Relaxed structures: amorphous C71H29 at 2.306 g/cm³

A learned potential made each cell by melting and quenching, and DFT then relaxed it at 0 K.

A cell of the glass, at a fixed density (C88H36), relaxed in r2SCAN+rVV10:
124
Lattice="9.2336 0 0 0 9.2336 0 0 0 9.2336" pbc="T T T"
C 6.567 0.824 0.051
H 6.695 4.549 0.084
C 3.973 3.329 0.23
C 4.541 8.086 0.311
C 3.443 4.554 0.362
H 6.969 6.262 0.428
C 3.75 6.909 0.373
C 5.175 2.762 0.746
H 3.05 0.316 0.884
C 8.981 0.05 0.982
H 8.846 6.611 1.02
C 1.156 8.76 1.038
C 6.638 9.041 0.965
C 4.045 5.666 1.08
H 9.085 4.893 1.168
C 5.415 8.389 1.3
C 1.827 1.841 1.377
H 1.222 7.728 1.354
C 7.869 8.671 1.497
C 2.249 0.424 1.602
H 8.346 3.077 1.558
C 8.873 5.79 1.727
C 5.77 3.085 1.917
H 2.483 4.311 2.021
H 1.626 6.153 2.124
H 6.859 1.298 2.224
C 4.8 5.466 2.199
H 7.895 5.655 2.169
H 7.942 7.947 2.294
C 1.274 2.552 2.391
C 8.156 2.896 2.619
C 6.77 2.272 2.681
C 0.739 5.965 2.734
H 6.602 6.408 2.727
C 5.218 7.987 2.709
H 3.773 1.139 2.756
C 1.953 3.863 2.837
C 5.142 4.111 2.8
C 3.056 0.328 2.891
C 5.55 6.538 2.977
H 2.899 6.597 2.973
C 0.1 2.063 3.104
H 8.109 3.88 3.072
H 5.992 8.541 3.251
C 3.888 8.393 3.404
H 5.938 4.364 3.506
C 1.033 4.748 3.482
H 0.823 0.192 3.723
H 2.454 0.629 3.74
C 9.203 0.847 3.741
C 4.245 3.267 3.688
C 2.883 3.318 3.843
C 0.614 6.993 3.802
C 3.097 7.187 3.861
C 6.266 1.975 4.066
C 8.553 7.081 4.294
H 4.258 8.812 4.334
C 4.943 2.293 4.433
C 8.159 0.399 4.526
C 5.368 6.266 4.453
C 1.755 7.471 4.495
C 0.452 4.303 4.639
C 7.801 5.914 4.608
C 6.951 1.06 4.847
C 3.962 6.327 4.766
C 2.255 2.724 4.951
C 8.429 4.759 5.008
H 6.885 3.381 5.091
H 6.991 8.06 5.092
C 8.064 8.233 5.061
C 6.448 5.876 5.185
C 0.958 3.127 5.303
C 4.257 1.472 5.364
C 2.875 1.642 5.603
C 3.395 5.567 5.711
C 7.536 3.922 5.812
H 2.317 5.553 5.782
C 1.688 7.781 5.855
C 6.304 0.529 5.994
C 4.944 0.501 6.08
C 0.266 2.474 6.321
C 2.126 0.771 6.364
C 6.604 5.006 6.437
C 8.492 7.695 6.412
C 8.177 2.843 6.609
C 4.045 4.687 6.599
C 0.534 7.313 6.658
H 4.648 7.684 6.652
C 2.666 8.633 6.673
H 6.874 9.18 6.682
H 0.067 0.454 6.773
C 4.227 8.674 6.826
C 0.829 1.227 6.935
C 5.32 4.447 6.917
H 3.327 4.106 7.145
H 6.447 7.511 7.088
H 6.318 2.417 7.438
C 7.453 7.225 7.378
C 7.365 2.198 7.516
H 3.217 2.603 7.579
C 7.444 5.725 7.63
C 0.688 6.22 7.646
H 5.426 3.722 7.707
C 8.885 5.301 7.891
C 2.625 8.382 8.17
H 7.655 7.723 8.336
H 0.608 8.381 8.302
C 1.863 5.983 8.369
C 4.044 8.938 8.375
C 0.97 1.157 8.487
C 9.212 4.094 8.534
C 7.671 1.366 8.633
C 3.255 2.306 8.627
C 2.782 6.993 8.637
C 4.176 1.137 8.702
H 5.61 5.779 8.681
H 8.398 3.462 8.828
C 1.401 8.939 8.789
C 1.279 3.688 8.86
C 2.176 4.739 8.92
C 6.647 5.554 8.906
C 8.887 0.992 9.167
C 5.332 1.534 9.232
C 1.831 2.278 9.162

A cell of the glass, at a fixed density (C88H36), relaxed in r2SCAN+rVV10:
124
Lattice="9.2336 0 0 0 9.2336 0 0 0 9.2336" pbc="T T T"
C 6.18 0.551 0.14
H 3.153 4.816 0.328
C 6.32 3.529 0.551
C 3.937 4.129 0.614
C 8.488 4.407 0.579
C 5.471 8.606 0.638
C 4.1 8.858 0.607
H 1.265 5.137 0.654
C 0.252 5.484 0.75
C 1.253 0.32 0.912
H 7.672 1.733 0.996
H 9.163 1.914 0.966
C 7.408 7.209 1.094
C 6.034 7.509 1.231
C 7.334 4.344 1.316
C 6.792 1.305 1.425
C 0.223 1.023 1.498
C 5.863 2.416 1.465
C 3.247 8.138 1.452
C 3.645 3.206 1.619
C 1.98 8.655 1.762
C 4.64 2.252 2.029
H 2.411 5.263 2.085
C 0.07 5.979 2.139
C 5.185 6.705 2.086
H 0.715 6.832 2.229
C 2.369 3.244 2.288
C 7.884 6.408 2.288
C 3.856 7.182 2.281
C 1.835 4.45 2.501
C 8.71 0.522 2.579
C 7.058 5.148 2.567
C 7.328 0.593 2.655
H 1.938 2.345 2.709
C 5.622 5.579 2.786
C 4.388 1.148 2.936
H 8.869 3.014 3.041
C 1.478 8.394 3.047
C 0.6 4.928 3.134
H 7.703 7.056 3.145
H 3.332 1.044 3.153
H 6.32 2.925 3.18
C 3.194 6.79 3.443
C 5.127 0.165 3.547
C 0.167 8.872 3.521
H 8.78 7.978 3.615
C 6.567 9.206 3.716
C 8.928 3.847 3.753
C 4.762 4.963 3.76
C 7.526 4.449 3.918
C 2.072 7.469 3.875
H 0.869 5.536 3.989
C 3.599 5.639 4.123
H 4.502 8.71 4.085
C 6.462 3.363 4.176
H 7.655 1.704 4.513
H 2.234 0.642 4.572
C 5.113 3.829 4.552
H 7.848 6.427 4.829
C 0.2 0.182 4.917
C 6.864 2.227 5.019
C 0.291 3.234 5.03
C 2.678 5.04 5.003
C 7.053 8.671 5.001
H 5.996 1.598 5.138
C 2.79 3.652 5.136
C 7.558 5.409 5.089
C 1.527 7.21 5.234
H 0.444 7.325 5.2
C 1.614 2.913 5.308
H 5.693 7.062 5.256
C 1.594 0.451 5.438
C 4.129 3.173 5.369
H 3.752 7.198 5.542
H 6.583 5.447 5.553
H 4.758 0.342 5.652
C 1.759 5.823 5.746
C 8.312 9.071 5.664
H 8.249 5.077 5.86
C 6.068 7.865 5.898
C 2.107 8.36 6.111
C 1.685 1.762 6.249
C 7.37 2.609 6.302
C 8.777 2.831 6.253
H 4.443 5.533 6.343
C 4.849 8.724 6.308
C 3.579 7.894 6.352
C 4.137 2.28 6.603
C 2.919 1.718 7.044
C 1.248 5.47 6.993
H 0.156 7.203 7.012
C 0.436 1.949 7.088
H 1.621 8.312 7.08
C 8.427 8.989 7.14
C 6.703 7.227 7.163
H 2.289 3.626 7.267
H 5.076 9.111 7.279
C 6.597 2.594 7.41
C 4.124 5.628 7.382
C 5.242 2.108 7.512
H 3.37 4.883 7.529
C 3.642 7.044 7.63
C 0.225 3.31 7.653
C 1.446 4.168 7.657
C 0.485 6.421 7.656
C 7.713 8.008 7.824
C 0.078 0.777 7.906
C 6.449 6.019 7.86
C 5.311 5.275 8.164
H 2.704 7.051 8.186
C 2.684 0.996 8.26
H 4.374 7.495 8.278
H 7.274 5.744 8.48
C 5.077 1.278 8.613
C 7.162 3.059 8.608
H 7.002 0.368 8.703
C 1.417 0.548 8.713
H 8.613 1.117 8.665
C 8.438 3.541 8.666
H 1.714 4.279 8.696
C 0.008 6.525 8.94
C 3.856 0.711 8.983
C 5.179 4.351 9.229
C 8.17 7.442 9.17

A cell of the glass, at a fixed density (C88H36), relaxed in r2SCAN+rVV10:
124
Lattice="9.2336 0 0 0 9.2336 0 0 0 9.2336" pbc="T T T"
C 0.009 0.819 0.022
C 1.454 6.909 0.105
C 4.144 8.032 0.071
H 5.768 1.046 0.154
C 1.1 3.58 0.175
H 8.182 3.501 0.273
C 4.495 5.626 0.354
C 8.301 6.597 0.43
H 7.027 2.152 0.455
C 5.099 3.087 0.544
C 1.29 1.122 0.738
H 1.013 4.508 0.728
H 8.432 0.734 0.764
H 4.212 2.541 0.868
C 1.425 7.971 1.031
C 1.564 2.484 1.074
C 2.11 0.117 1.193
C 5.47 5.9 1.314
C 4.767 8.196 1.336
C 5.856 3.529 1.756
C 8.507 7.023 1.776
C 5.592 7.193 1.834
H 2.265 4.841 1.939
C 0.341 7.891 1.93
C 6.215 4.854 1.956
C 3.164 0.568 2.103
C 2.218 2.76 2.259
H 2.946 6.86 2.299
C 4.396 9.156 2.299
H 6.141 1.536 2.407
H 0.081 1.586 2.549
C 6.317 2.573 2.629
H 0.04 3.804 2.622
C 2.138 4.158 2.786
C 2.933 1.72 2.903
C 7.152 5.167 2.948
C 7.66 6.588 3
C 6.436 7.451 2.95
C 0.478 8.71 3.148
H 0.437 5.395 3.183
C 0.692 4.345 3.305
H 1.541 8.837 3.299
C 9.198 0.881 3.365
H 1.619 6.622 3.393
C 2.668 6.871 3.356
C 5.102 0.059 3.513
H 4.144 3.951 3.534
H 8.12 0.84 3.579
H 2.853 7.867 3.737
C 6.936 2.928 3.818
C 3.227 4.486 3.805
C 6.126 8.38 3.896
C 7.386 4.25 3.964
C 3.503 5.91 4.034
C 3.617 1.838 4.177
C 8.473 6.865 4.226
C 0.029 7.933 4.3
C 4.749 1.09 4.408
C 0.607 1.36 4.64
C 0.329 3.975 4.766
C 4.401 6.387 4.929
C 6.938 2.092 5.009
C 2.721 3.934 5.09
H 5.714 4.713 5.115
C 0.129 2.555 5.201
C 8.181 4.615 5.19
C 3.016 2.642 5.261
C 5.643 5.77 5.262
C 5.792 1.455 5.394
C 6.425 8.054 5.418
C 1.19 0.397 5.517
H 1.545 5.632 5.452
C 8.154 6.125 5.47
C 0.69 8.357 5.472
C 6.688 6.564 5.562
C 4.125 7.596 5.633
C 1.507 4.56 5.681
H 3.094 7.801 5.804
H 7.257 8.625 5.823
C 8.077 2.401 6.009
C 5.135 8.274 6.179
H 5.68 3.588 6.313
C 2.66 2.011 6.49
C 7.824 3.816 6.482
C 2.118 0.75 6.56
C 9.122 6.481 6.606
C 0.801 7.507 6.572
C 5.452 1.368 6.834
H 4.537 1.944 6.883
H 3.648 4.542 7.02
H 7.816 0.515 7.099
C 6.415 3.608 7.109
C 1.085 4.402 7.142
C 7.85 1.593 7.281
C 5.112 9.193 7.33
C 8.867 4.158 7.538
H 5.768 5.55 7.536
C 1.947 7.792 7.455
C 2.536 9.023 7.519
H 0.625 1.854 7.59
C 6.449 2.143 7.663
C 2.893 2.682 7.75
C 0.12 5.544 7.684
H 2.341 5.777 7.774
H 7.564 7.237 7.779
C 3.51 3.999 7.957
H 5.964 8.898 7.951
C 5.952 4.628 8.079
C 8.98 1.878 8.232
C 1.989 3.81 8.172
C 2.509 6.691 8.282
C 3.861 9.128 8.285
H 2.96 2.018 8.591
H 3.906 0.818 8.845
C 8.965 3.293 8.77
H 6.739 4.831 8.806
H 6.21 6.851 8.8
C 7.217 7.213 8.81
H 0.065 9.087 8.753
C 4.677 4.279 8.89
C 0.237 6.262 9.004
C 3.84 6.73 8.959
C 6.105 2.053 9.134
H 7.181 8.245 9.169

A cell of the glass, at a fixed density (C89H36), relaxed in r2SCAN+rVV10:
125
Lattice="9.2673 0 0 0 9.2673 0 0 0 9.2673" pbc="T T T"
C 0.293 1.469 0.008
C 8.822 0.168 0.081
C 2.184 6.237 0.105
H 5.365 7.129 0.084
C 5.268 8.203 0.201
H 3.619 1.299 0.322
C 1.985 3.778 0.334
C 7.899 4.598 0.279
C 2.978 4.981 0.345
C 3.088 0.353 0.365
C 8.657 5.872 0.532
C 7.573 0.309 0.652
C 5.073 3.04 0.714
C 7.13 1.704 0.81
C 3.928 8.483 0.773
H 1.382 8.013 0.974
H 2.254 0.474 1.051
C 0.128 2.41 1.052
C 6.568 8.587 1.056
C 5.725 1.933 1.2
H 7.017 7.62 1.212
C 1.924 7.112 1.264
C 1.17 3.298 1.39
C 5.02 4.297 1.447
C 3.351 7.481 1.515
C 8.061 2.551 1.734
C 7.6 4.059 1.696
C 3.792 5.099 1.676
C 0.092 5.681 1.811
H 3.375 2.733 1.906
C 6.252 4.602 2.099
C 4.197 6.491 2.069
C 5.29 1.042 2.247
C 1.165 6.35 2.258
H 8.208 7.783 2.336
C 5.933 9.105 2.291
H 3.19 4.68 2.471
C 8.507 4.823 2.704
C 5.371 6.753 2.743
C 3.194 2.117 2.766
C 6.378 5.772 2.772
C 1.252 3.465 2.941
C 4.117 1.145 3.052
H 9.156 1.473 3.221
C 8.376 2.236 3.199
H 1.797 4.38 3.168
H 0.681 8.67 3.325
C 7.7 5.941 3.432
C 8.21 7.445 3.361
C 5.744 8.125 3.362
C 2.051 2.302 3.484
C 9.134 3.664 3.566
C 1.384 6.678 3.677
H 6.248 3.561 3.811
H 3.955 4.136 3.764
H 2.394 7.054 3.848
C 0.349 7.782 3.878
C 3.759 0.148 3.997
C 7.261 1.729 4.008
C 7.104 8.134 4.171
C 6.269 2.611 4.327
C 4.642 8.42 4.288
H 1.193 5.871 4.379
C 1.837 1.489 4.642
C 7.383 0.408 4.727
H 4.964 5.159 4.746
C 2.629 0.334 4.839
C 4.098 4.512 4.764
C 7.457 5.755 4.92
H 0.371 8.07 4.918
H 8.442 0.347 5.016
C 9.254 4.052 5.022
H 3.259 5.147 5.052
H 6.617 5.075 5.052
H 1.97 3.783 5.215
C 5.29 2.356 5.271
C 6.997 7.168 5.396
C 4.535 7.65 5.452
C 8.608 5.095 5.594
C 4.267 3.338 5.669
C 1.214 1.971 5.809
H 3.338 2.789 5.769
C 1.107 3.469 5.832
C 2.405 8.733 5.93
C 6.578 0.472 5.967
C 5.635 7.016 5.958
C 5.498 1.271 6.144
C 3.311 7.646 6.193
H 8.831 7.943 6.21
H 6.688 3.786 6.487
C 7.84 7.708 6.553
H 4.476 3.664 6.693
C 9.045 5.679 6.823
C 1.122 1.203 6.96
C 7.224 8.997 7.041
C 1.482 9.058 6.95
C 5.563 6.216 7.105
C 1.42 4.092 7.162
C 3.162 6.746 7.222
H 8.04 0.408 7.324
C 4.65 1.146 7.35
C 1.056 5.494 7.303
H 4.175 0.174 7.361
H 3.86 1.889 7.413
H 8.087 3.246 7.39
C 7.024 3.471 7.466
C 8.026 6.558 7.54
C 4.243 5.889 7.63
H 6.488 2.561 7.694
C 6.721 5.828 7.744
C 1.138 8.054 7.915
H 6.633 8.862 7.922
C 1.858 6.667 7.969
C 1.034 1.935 8.206
H 5.228 1.242 8.266
C 1.598 3.277 8.288
C 6.732 4.564 8.529
H 5.279 8.624 8.482
H 2.686 0.189 8.641
C 4.133 4.928 8.607
C 0.076 8.204 8.834
C 8.611 6.913 8.923
H 7.31 2.188 9.121
H 8.659 3.942 9.113
C 5.337 4.217 9.119

A cell of the glass, at a fixed density (C88H36), relaxed in r2SCAN+rVV10:
124
Lattice="9.2336 0 0 0 9.2336 0 0 0 9.2336" pbc="T T T"
C 4.298 0.188 0.02
H 2.365 5.567 0.131
C 0.242 7.882 0.111
C 9.131 4.255 0.164
C 6.33 1.396 0.252
C 8.216 7.259 0.294
H 0.931 4.055 0.459
H 8.835 5.217 0.569
H 3.441 2.159 0.724
C 8.253 3.091 0.711
C 2.508 8.109 0.781
H 8.993 2.341 0.909
H 4.864 3.732 0.885
C 5.619 6.546 0.873
C 1.557 1.257 0.999
C 4.297 5.864 1.077
C 1.25 7.627 1.081
C 2.541 2.163 1.3
C 4.483 9.053 1.353
C 6.332 1.113 1.624
C 4.551 4.416 1.674
C 7.84 7.024 1.677
C 3.362 8.391 1.845
H 9.036 0.314 1.867
H 6.686 3.848 1.93
H 3.738 6.346 1.856
C 0.587 1.043 2.014
C 7.566 3.224 2.034
C 6.494 6.741 1.975
C 5.534 0.108 2.168
H 5.406 4.605 2.333
C 2.459 3.049 2.366
C 0.968 7.266 2.407
C 7.12 1.867 2.499
C 3.547 3.886 2.591
H 8.223 3.741 2.723
C 8.843 7.027 2.745
C 0.532 1.882 3.122
H 3.989 6.414 3.214
C 3.155 8.108 3.152
C 1.376 2.967 3.28
C 6.066 6.989 3.437
C 1.964 7.395 3.44
C 5.67 8.674 3.529
H 0.19 4.677 3.553
C 7.454 1.245 3.66
H 5.381 2.347 3.755
C 4.756 6.34 3.946
C 3.901 3.972 3.98
C 0.941 4.142 4.149
C 8.557 6.812 4.11
C 8.687 1.831 4.163
H 1.734 4.868 4.202
C 4.239 8.514 4.206
C 6.809 0.131 4.269
H 8.382 2.859 4.282
C 4.767 5.005 4.37
C 4.641 2.675 4.478
H 7.544 4.515 4.489
C 7.119 6.629 4.54
H 0.744 8.883 4.564
H 3.044 3.981 4.66
C 1.729 6.913 4.744
C 3.528 0.396 4.814
C 3.601 1.709 4.825
C 6.995 5.18 5.139
C 0.342 6.726 5.082
C 4.286 7.275 5.149
H 2.685 9.232 5.344
H 2.787 2.179 5.363
H 8.472 3.923 5.441
C 0.632 0.103 5.527
C 0.003 1.415 5.469
C 5.577 4.666 5.457
C 7.322 8.894 5.457
C 0.297 3.943 5.559
C 2.875 6.822 5.642
C 5.22 3.236 5.793
C 6.888 7.532 5.855
C 8.512 0.252 6.144
H 7.003 2.099 6.123
C 0.523 2.603 6.179
C 5.425 7.122 6.21
H 4.301 3.384 6.343
H 1.384 9.135 6.278
C 0.004 6.464 6.525
C 5.663 5.683 6.588
H 5.827 0.257 6.707
C 6.122 2.404 6.694
C 0.46 4.973 6.749
C 7.12 5.442 6.671
H 4.362 1.121 6.812
C 2.785 6.122 6.852
C 7.76 6.772 6.933
C 1.894 4.978 7.045
H 0.69 7.057 7.135
C 5.381 1.133 7.184
C 1.583 2.563 7.165
H 2.034 1.62 7.429
C 2.364 3.753 7.408
C 0.008 2.747 7.577
C 5.086 6.593 7.639
C 8.518 0.352 7.697
C 7.442 4.435 7.715
H 2.925 8.42 7.841
C 6.586 3.221 7.904
H 4.358 4.195 7.932
C 8.931 4.171 7.881
C 3.71 6.28 7.927
C 8.417 1.744 8.082
H 3.886 2.494 8.138
H 7.618 9.088 8.061
C 3.564 3.522 8.187
C 7.35 7.081 8.434
H 5.718 3.546 8.456
C 5.338 0.885 8.642
H 7.192 4.98 8.622
C 0.449 9.013 8.556
C 6.021 6.795 8.768
C 2.933 8.917 8.81
C 7.356 2.331 8.911
C 1.659 0.497 8.993
H 3.282 3.741 9.205
C 3.373 5.922 9.178

A cell of the glass, at a fixed density (C88H36), relaxed in r2SCAN+rVV10:
124
Lattice="9.2336 0 0 0 9.2336 0 0 0 9.2336" pbc="T T T"
H 4.13 0.455 0.006
H 6.088 2.694 0.194
C 7.648 1.431 0.371
H 3.667 3.477 0.372
C 7.664 7.908 0.366
C 3.197 0.181 0.508
C 2.257 1.307 0.541
C 7.139 2.844 0.453
C 7.078 6.572 0.483
H 1.754 7.956 0.612
C 5.541 6.435 0.713
H 0.609 2.211 1.099
C 1.262 1.414 1.383
C 2.75 5.348 1.359
C 7.71 5.636 1.41
C 8.365 8.59 1.39
C 8.184 0.747 1.469
C 5.359 5.289 1.588
C 9.041 5.548 1.667
C 4.127 4.731 1.823
C 7.103 3.245 1.914
C 1.782 4.194 1.924
C 0.683 6.674 1.906
C 3.455 9.156 1.976
C 0.329 4.261 2.143
C 6.72 4.762 2.112
C 0.216 7.961 2.079
C 4.713 2.254 2.224
C 2.176 6.542 2.246
C 3.886 3.369 2.251
C 8.515 3.011 2.427
C 6.096 2.318 2.547
C 2.484 3.193 2.493
H 6.297 8.934 2.455
C 4.069 0.926 2.624
H 6.778 7.253 2.555
C 8.691 1.485 2.71
C 2.601 8.121 2.717
C 0.974 1.051 2.768
H 5.185 7.743 3.046
C 1.139 8.738 3.001
C 6.223 8.041 3.053
C 1.842 2.204 3.496
C 9.039 3.787 3.538
C 6.97 5.074 3.596
C 2.598 6.096 3.649
C 6.418 1.561 3.672
H 3.428 5.383 3.674
H 5.072 5.978 3.827
C 7.719 1.105 3.851
C 4.052 1.151 4.047
C 3.022 7.513 4.106
H 1.793 5.649 4.201
H 0.147 7.249 4.156
C 0.916 3.13 4.273
C 8.05 4.565 4.261
C 5.942 5.77 4.435
H 4.05 7.601 4.435
C 0.763 8.135 4.39
C 6.803 8.126 4.427
C 2.92 1.781 4.493
H 1.566 3.965 4.521
C 5.337 1.328 4.627
C 7.811 9.194 4.632
C 6.511 6.982 5.124
C 1.967 7.694 5.086
H 1.64 0.767 5.169
H 3.346 3.639 5.16
H 5.593 3.808 5.185
C 9.084 8.923 5.338
H 0.726 5.42 5.49
C 0.554 2.524 5.593
C 5.654 4.818 5.564
C 3.085 2.67 5.663
C 8 4.315 5.705
C 0.715 0.911 5.784
H 8.738 6.933 5.829
C 5.393 1.816 5.937
H 4.791 8.347 6.011
H 4.73 5.052 6.086
C 8.616 3.198 6.171
C 1.504 5.551 6.223
H 3.263 9.149 6.237
H 6.353 1.953 6.405
C 1.927 6.997 6.433
C 8.828 7.842 6.425
C 4.283 2.384 6.51
C 1.768 2.988 6.474
C 6.889 4.997 6.495
H 6.895 8.676 6.504
C 6.696 6.66 6.572
C 3.973 8.478 6.715
H 3.92 6.319 6.754
C 1.937 4.49 6.932
H 5.716 6.664 7.06
C 3.317 7.152 7.109
C 7.44 7.918 7.073
C 1.245 0.776 7.176
H 8.388 2.833 7.153
C 0.782 7.582 7.312
H 7.255 1.263 7.517
C 1.705 1.966 7.52
H 4.379 9.037 7.549
C 4.363 3.135 7.724
C 6.711 4.243 7.775
H 0.512 6.805 8.046
C 1.243 8.791 8.071
C 5.365 3.912 8.159
C 2.616 4.646 8.206
C 7.466 0.731 8.429
C 7.448 8.57 8.417
H 8.683 4.106 8.626
C 3.208 3.359 8.654
C 7.634 3.829 8.675
H 7.19 6.109 8.734
C 3.23 7.058 8.652
H 5.222 7.951 8.663
C 2.133 2.37 8.796
H 0.447 9.017 8.774
H 5.123 4.387 9.088
C 2.726 5.691 9.083
C 2.395 8.312 9.057
H 1.304 3.008 9.15
C 4.687 7.152 9.169
